Relaxed structures: P6/mmm YSi2(10-10) on Fm-3m NaCl(100)

1 cell of YSi2(10-10) on 1 of NaCl(100), with [1-210] along [011]; the film is strained by −1.2% and −3.5% in the plane and +3.5% along its normal. The learned potential PET-MAD placed the film on the substrate, for up to three pairs of terminations. DFT then relaxed up to 6 Å on each side of the interface, with the rest of the substrate held and the rest of the film rigid, and the same atoms of each slab alone.

The interface (7 Cl, 7 Na, 8 Si and 4 Y atoms), relaxed in r2SCAN+rVV10:
26
Lattice="3.9255 0 0 0 3.9255 0 0 0 46.08" pbc="T T F"
Cl 1.966 1.96 6.715
Na 0.003 3.925 6.821
Na 1.974 1.968 9.529
Cl 0.003 3.925 9.56
Na 0 0 12.327
Cl 1.963 1.963 12.327
Cl 0 0 15.103
Na 1.963 1.963 15.103
Na 0 0 17.879
Cl 1.963 1.963 17.879
Cl 0.003 0.004 20.635
Na 1.966 1.966 20.67
Na 0.005 0.006 23.344
Cl 1.969 1.969 23.48
Si 0.018 0.009 26.394
Y 1.98 1.972 27.416
Si 0.018 0.009 28.647
Si 1.98 0.01 29.932
Y 0.016 1.973 31.161
Si 1.978 0.012 32.31
Si 0.014 0.005 33.577
Y 1.979 1.971 34.69
Si 0.016 0.009 35.908
Si 1.978 0.011 37.179
Y 0.014 1.971 38.352
Si 1.974 0.006 39.468

The strained slab of P6/mmm YSi2(10-10) alone (8 Si and 4 Y atoms), relaxed in r2SCAN+rVV10:
12
Lattice="3.9255 0 0 0 3.9255 0 0 0 26.88" pbc="T T F"
Si 0.019 0.013 6.847
Y 1.981 1.976 7.978
Si 0.019 0.013 9.126
Si 1.982 0.013 10.428
Y 0.019 1.975 11.65
Si 1.982 0.014 12.805
Si 0.018 0.008 14.073
Y 1.982 1.974 15.185
Si 0.019 0.012 16.404
Si 1.982 0.013 17.674
Y 0.018 1.973 18.847
Si 1.977 0.008 19.963
